Relaxed structures from a DFT study of these cases:
- cleavage on the (100) plane of TiC (Fm-3m)
- the (100) surface of TiC (Fm-3m); cut between atomic planes 2.16 Å apart, with Ti and C outermost on both sides

They can include metastable forms, forms that only their symmetry keeps from distorting, and reference structures, such as a clean host or a free molecule. Many lattices were held, and may come from another functional. Learned potentials proposed many of the starting structures, and made any amorphous part.

The crystal (TiC), relaxed in r2SCAN with the lattice free:
{"group": "Fm-3m", "cell": {"a": 4.327}, "sites": [["C", "4b", 0, 0, 0.5], ["Ti", "4a", 0, 0, 0]]}

A slab (8 C and 8 Ti atoms), relaxed in r2SCAN with the first 4 atoms held:
16
Lattice="3.0599 0 0 0 3.0599 0 0 0 27.6" pbc="T T F"
C 0 0 12.741
Ti 1.53 1.53 12.741
Ti 0 0 14.905
C 1.53 1.53 14.905
C 1.53 1.53 6.227
Ti 0 0 6.33
C 0 0 8.405
Ti 1.53 1.53 8.436
Ti 0 0 10.587
C 1.53 1.53 10.568
C 0 0 17.078
Ti 1.53 1.53 17.059
Ti 0 0 19.21
C 1.53 1.53 19.241
Ti 1.53 1.53 21.316
C 0 0 21.419

The crystal (TiC), relaxed in PBEsol with the lattice free:
{"group": "Fm-3m", "cell": {"a": 4.294}, "sites": [["C", "4b", 0, 0, 0.5], ["Ti", "4a", 0, 0, 0]]}

The crystal (TiC), relaxed in RPBE with the lattice free:
{"group": "Fm-3m", "cell": {"a": 4.359}, "sites": [["C", "4b", 0, 0, 0.5], ["Ti", "4a", 0, 0, 0]]}
